Relaxed structures: F-43m InAs(110) on P-4m2 CdZnTe2(112) [zincblende (110)]

2 cells of InAs(110) on 1 of CdZnTe2(112), with [001] along [1-10]; the film is strained by +3.9% and +2.9% in the plane and −2.2% along its normal. The learned potential PET-MAD placed the film on the substrate, for up to three pairs of terminations. DFT then relaxed up to 6 Å on each side of the interface, with the rest of the substrate held and the rest of the film rigid, and the same atoms of each slab alone.

The interface (22 As, 10 Cd, 22 In, 20 Te and 10 Zn atoms), relaxed in r2SCAN+rVV10:
84
Lattice="6.2657 0 0 0 8.9427 0 0 0 57.6" pbc="T T F"
Te 1.535 8.486 6.929
Te 1.324 4.248 7.093
Cd 2.679 1.925 7.743
Zn 2.688 6.335 7.782
Cd 0.087 8.62 9.335
Zn 0.023 4.149 9.374
Te 4.729 6.304 9.374
Te 4.747 1.997 9.571
Te 1.564 4.096 11.558
Zn 3.133 1.951 11.672
Cd 3.133 6.423 11.672
Te 1.566 8.753 11.765
Te 4.699 1.897 13.815
Cd 0 4.228 13.907
Zn 0 8.699 13.907
Te 4.699 6.558 14
Cd 3.133 2.033 16.143
Zn 3.133 6.504 16.143
Te 1.566 8.645 16.05
Te 1.566 4.362 16.235
Te 4.699 6.45 18.285
Zn 0 4.309 18.378
Cd 0 8.78 18.378
Te 4.699 2.167 18.471
Te 1.566 4.255 20.521
Zn 3.133 2.114 20.613
Cd 3.133 6.585 20.613
Te 1.566 8.915 20.706
Te 4.699 2.06 22.748
Cd 0.003 4.384 22.849
Zn 6.261 8.861 22.84
Te 4.707 6.714 22.933
Te 1.55 8.8 24.985
Cd 3.111 2.19 25.055
Zn 3.12 6.666 25.051
Te 1.563 4.529 25.181
Te 4.664 6.597 27.227
Te 4.794 2.323 27.313
Zn 0.085 4.508 27.407
Cd 0.068 8.883 27.385
As 1.503 4.479 29.397
As 1.618 8.94 29.474
In 3.014 2.272 29.557
In 3.013 6.674 29.567
In 6.235 0.004 31.544
As 4.719 2.24 31.58
In 6.229 4.467 31.551
As 4.731 6.702 31.574
In 3.09 2.232 33.68
As 1.582 4.47 33.663
In 3.095 6.708 33.673
As 1.575 8.941 33.669
As 4.718 2.234 35.778
In 6.23 4.47 35.778
As 4.718 6.705 35.778
In 6.23 8.941 35.778
In 3.097 2.234 37.883
As 1.585 4.47 37.883
In 3.097 6.705 37.883
As 1.585 8.941 37.883
As 4.718 2.234 39.988
In 6.23 4.47 39.988
As 4.718 6.705 39.988
In 6.23 8.941 39.988
In 3.097 2.234 42.093
As 1.585 4.47 42.093
In 3.097 6.705 42.093
As 1.585 8.941 42.093
As 4.718 2.234 44.198
In 6.23 4.47 44.198
As 4.718 6.705 44.198
In 6.23 8.941 44.198
As 1.559 0.004 46.313
In 3.081 2.239 46.267
As 1.559 4.475 46.313
In 3.081 6.711 46.267
As 4.733 2.244 48.389
As 4.733 6.715 48.389
In 6.233 0.008 48.471
In 6.233 4.479 48.471
In 2.663 2.246 49.996
In 2.663 6.717 49.996
As 1.413 0.011 50.702
As 1.413 4.482 50.702

The strained slab of F-43m InAs(110) alone (22 As and 22 In atoms), relaxed in r2SCAN+rVV10:
44
Lattice="6.2657 0 0 0 8.9427 0 0 0 34.56" pbc="T T F"
As 1.411 4.465 6.563
As 1.409 8.937 6.564
In 2.661 2.232 7.268
In 2.659 6.705 7.269
In 6.23 4.468 8.795
In 6.228 8.938 8.795
As 4.729 2.233 8.881
As 4.729 6.701 8.881
In 3.076 2.234 11.002
As 1.553 4.47 10.955
In 3.076 6.706 11.002
As 1.55 8.941 10.953
As 4.71 2.231 13.073
In 6.222 4.466 13.073
As 4.71 6.702 13.073
In 6.222 8.938 13.073
In 3.089 2.231 15.178
As 1.577 4.466 15.178
In 3.089 6.702 15.178
As 1.577 8.938 15.178
As 4.71 2.231 17.283
In 6.222 4.466 17.283
As 4.71 6.702 17.283
In 6.222 8.938 17.283
In 3.089 2.231 19.388
As 1.577 4.466 19.388
In 3.089 6.702 19.388
As 1.577 8.938 19.388
As 4.71 2.231 21.493
In 6.222 4.466 21.493
As 4.71 6.702 21.493
In 6.222 8.938 21.493
As 1.551 0 23.608
In 3.073 2.236 23.562
As 1.551 4.472 23.608
In 3.073 6.707 23.562
As 4.725 2.24 25.684
As 4.725 6.711 25.684
In 6.225 0.004 25.766
In 6.225 4.476 25.766
In 2.655 2.243 27.291
In 2.655 6.714 27.291
As 1.405 0.007 27.997
As 1.405 4.478 27.997
